Relaxed structures from a DFT study of N on Se's site in free-standing monolayer InSe

They can include metastable forms and reference structures, such as a clean host or a free molecule. Learned potentials proposed many of the starting structures, and made any amorphous part.

A slab (In72NSe71, net moment 1 μB), relaxed in rev-vdW-DF2:
144
Lattice="24.2958 0 0 -12.1479 21.0408 0 0 0 21" pbc="T T F"
Se 0 2.338 7.742
Se 4.065 2.335 7.798
Se 20.231 2.335 7.797
Se 6.081 5.849 7.841
Se 18.215 5.849 7.841
Se -2.03 5.86 7.797
Se 2.03 5.86 7.797
Se 0 9.369 7.816
Se -2.027 12.862 7.846
Se 2.027 12.862 7.846
Se -4.047 16.361 7.846
Se 0 16.365 7.847
Se 4.047 16.361 7.845
Se 8.099 16.359 7.85
Se 12.148 16.357 7.84
Se -10.113 19.86 7.798
Se -6.058 19.863 7.816
Se -2.021 19.872 7.846
Se 2.02 19.872 7.845
Se 6.058 19.863 7.814
Se 10.113 19.86 7.797
Se 8.103 2.341 7.851
Se 12.148 2.343 7.863
Se 16.193 2.341 7.85
Se 10.125 5.847 7.87
Se 14.17 5.847 7.87
Se -4.054 9.354 7.851
Se 4.054 9.354 7.851
Se 8.102 9.352 7.87
Se 12.148 9.351 7.877
Se 16.194 9.352 7.87
Se -6.078 12.856 7.864
Se 6.078 12.856 7.863
Se 10.124 12.855 7.869
Se 14.172 12.855 7.87
Se -8.099 16.36 7.851
In 0 0.011 9.058
In 12.148 -0.001 9.141
In -2.016 3.502 9.057
In 2.016 3.502 9.057
In 6.065 3.506 9.122
In 18.231 3.506 9.121
In -4.044 7.006 9.122
In 0 7.023 9.086
In 4.044 7.006 9.122
In -2.021 10.521 9.128
In 2.021 10.521 9.127
In -4.049 14.027 9.142
In 0 14.027 9.136
In 4.049 14.028 9.141
In -10.127 17.542 9.121
In -6.072 17.537 9.128
In -2.025 17.534 9.136
In 2.025 17.534 9.135
In 6.072 17.537 9.126
In 10.127 17.542 9.121
In -8.09 21.036 9.086
In -4.051 21.037 9.128
In 4.051 21.037 9.127
In 8.09 21.036 9.084
In 10.121 3.506 9.154
In 14.175 3.506 9.154
In 8.095 7.011 9.153
In 12.148 7.013 9.164
In 16.201 7.011 9.153
In -6.072 10.519 9.154
In 6.072 10.519 9.154
In 10.123 10.521 9.164
In 14.173 10.521 9.164
In -8.099 14.03 9.154
In 8.099 14.03 9.153
In 12.148 14.032 9.152
In 4.048 0.001 11.891
In 8.088 0 11.934
In 12.148 0.001 11.947
In 16.208 0 11.933
In 20.247 0.001 11.889
In 0 0.245 11.89
In -1.813 3.384 11.889
In 1.813 3.385 11.889
In 6.012 3.504 11.928
In 18.284 3.504 11.927
In -4.016 6.961 11.928
In 0 7.012 11.891
In 4.016 6.961 11.928
In -2.02 10.511 11.934
In 2.02 10.511 11.934
In -4.05 14.027 11.948
In 0 14.023 11.943
In 4.05 14.027 11.947
In -6.08 17.543 11.935
In -2.028 17.536 11.943
In 2.028 17.536 11.942
In 6.08 17.543 11.933
In -10.152 17.589 11.927
In 10.152 17.589 11.927
In 10.106 3.503 11.961
In 14.19 3.503 11.961
In 8.084 7.005 11.96
In 12.148 7.01 11.971
In 16.211 7.005 11.96
In -6.062 10.507 11.961
In 6.062 10.507 11.961
In 10.12 10.522 11.971
In 14.176 10.522 11.971
In -8.105 14.044 11.961
In 8.104 14.044 11.961
In 12.148 14.043 11.96
N 0 2.338 12.385
Se 3.938 2.337 13.16
Se 8.05 2.339 13.22
Se 12.148 2.337 13.238
Se 16.245 2.339 13.219
Se 20.358 2.337 13.159
Se -1.968 5.749 13.159
Se 1.968 5.749 13.16
Se 6.048 5.83 13.234
Se 18.247 5.83 13.233
Se -4.026 9.309 13.22
Se 0 9.328 13.218
Se 4.026 9.309 13.219
Se -2.024 12.848 13.23
Se 2.025 12.848 13.229
Se -6.074 12.858 13.239
Se 6.074 12.858 13.238
Se -8.124 16.406 13.22
Se -4.058 16.37 13.23
Se 0 16.365 13.229
Se 4.058 16.37 13.229
Se 8.123 16.406 13.219
Se 12.148 16.395 13.233
Se -6.094 19.883 13.219
Se -2.033 19.877 13.23
Se 2.034 19.877 13.229
Se 6.094 19.883 13.217
Se -10.178 19.968 13.159
Se 10.178 19.968 13.158
Se 10.113 5.841 13.251
Se 14.182 5.841 13.251
Se 8.09 9.345 13.251
Se 16.205 9.345 13.252
Se 12.148 9.351 13.258
Se 10.125 12.869 13.251
Se 14.171 12.869 13.251

A slab (In72NSe71, charge -1), relaxed in rev-vdW-DF2:
144
Lattice="24.2958 0 0 -12.1479 21.0408 0 0 0 21" pbc="T T F"
Se 0 2.338 7.761
Se 4.045 2.337 7.798
Se 8.096 2.342 7.848
Se 16.2 2.342 7.848
Se 20.252 2.336 7.797
Se -2.021 5.84 7.798
Se 2.021 5.841 7.798
Se 6.07 5.842 7.845
Se 18.226 5.842 7.845
Se -4.051 9.347 7.848
Se 4.052 9.347 7.849
Se 0 9.356 7.826
Se -2.026 12.86 7.842
Se 2.026 12.86 7.842
Se -8.103 16.365 7.848
Se -4.049 16.363 7.842
Se 0 16.365 7.846
Se 4.049 16.363 7.842
Se 8.104 16.365 7.848
Se 12.148 16.37 7.845
Se -10.124 19.876 7.799
Se -6.069 19.869 7.825
Se -2.022 19.872 7.842
Se 2.022 19.872 7.842
Se 6.069 19.869 7.825
Se 10.125 19.876 7.798
Se 12.148 2.343 7.856
Se 10.122 5.846 7.86
Se 14.174 5.846 7.859
Se 8.099 9.35 7.859
Se 16.197 9.35 7.859
Se 12.148 9.351 7.865
Se -6.078 12.856 7.856
Se 6.078 12.856 7.856
Se 10.125 12.858 7.859
Se 14.171 12.859 7.859
In 0 0.031 9.143
In 4.033 0.01 9.097
In 8.089 -0.002 9.125
In 12.148 -0.001 9.134
In 16.207 -0.001 9.124
In 20.264 0.01 9.097
In -1.997 3.49 9.144
In 1.997 3.491 9.143
In 6.036 3.49 9.121
In 10.114 3.503 9.144
In 14.182 3.503 9.144
In 18.261 3.489 9.121
In -4.015 6.989 9.121
In 0 6.993 9.098
In 4.015 6.988 9.121
In 8.083 7.005 9.142
In 12.148 7.01 9.15
In 16.212 7.005 9.142
In -6.066 10.514 9.144
In -2.019 10.513 9.125
In 2.018 10.513 9.125
In 6.066 10.515 9.144
In 10.12 10.522 9.149
In 14.176 10.522 9.149
In -8.099 14.037 9.144
In -4.049 14.027 9.134
In 0 14.024 9.131
In 4.049 14.027 9.134
In 8.1 14.037 9.144
In 12.148 14.044 9.142
In -6.077 17.543 9.125
In -2.027 17.536 9.131
In 2.028 17.536 9.131
In 6.078 17.543 9.125
In -10.127 17.575 9.121
In 10.128 17.576 9.121
In 4.025 0.014 11.909
In 8.082 0.002 11.931
In 12.148 0 11.94
In 16.213 0.002 11.93
In 20.271 0.014 11.909
In 5.981 3.489 11.929
In 10.101 3.501 11.95
In 14.195 3.501 11.95
In 18.315 3.489 11.929
In -3.987 6.942 11.929
In 3.987 6.942 11.929
In 0 6.985 11.91
In 8.074 7 11.948
In 16.221 7 11.948
In -6.057 10.504 11.95
In -2.018 10.506 11.931
In 2.018 10.506 11.931
In 6.057 10.504 11.95
In -8.105 14.05 11.95
In -4.049 14.027 11.94
In 0 14.021 11.938
In 4.049 14.027 11.94
In 8.104 14.05 11.95
In 12.148 14.055 11.948
In -6.083 17.547 11.931
In -2.03 17.537 11.938
In 2.03 17.537 11.938
In 6.083 17.547 11.93
In -10.154 17.624 11.929
In 10.154 17.624 11.929
In 0 0.33 11.961
In -1.738 3.342 11.962
In 1.738 3.342 11.961
In 12.148 7.007 11.956
In 10.117 10.524 11.956
In 14.178 10.524 11.956
N 0 2.338 12.667
Se 3.946 2.334 13.196
Se 8.052 2.342 13.21
Se 12.148 2.34 13.227
Se 16.244 2.342 13.21
Se 20.35 2.334 13.196
Se -1.97 5.757 13.197
Se 1.97 5.758 13.197
Se 6.046 5.829 13.222
Se 10.113 5.842 13.236
Se 14.183 5.842 13.236
Se 18.25 5.829 13.221
Se -4.029 9.309 13.21
Se 0 9.333 13.213
Se 4.029 9.31 13.21
Se 8.091 9.344 13.236
Se 16.204 9.344 13.236
Se 12.148 9.352 13.239
Se -2.026 12.85 13.223
Se 2.026 12.85 13.223
Se -6.075 12.857 13.227
Se 6.075 12.858 13.227
Se 10.126 12.869 13.236
Se 14.17 12.869 13.236
Se -8.125 16.403 13.21
Se -4.057 16.368 13.223
Se 0 16.365 13.222
Se 4.057 16.368 13.223
Se 8.125 16.403 13.21
Se 12.148 16.397 13.221
Se -6.09 19.881 13.213
Se -2.032 19.877 13.223
Se 2.032 19.877 13.223
Se 6.09 19.882 13.212
Se -10.171 19.963 13.196
Se 10.171 19.963 13.197
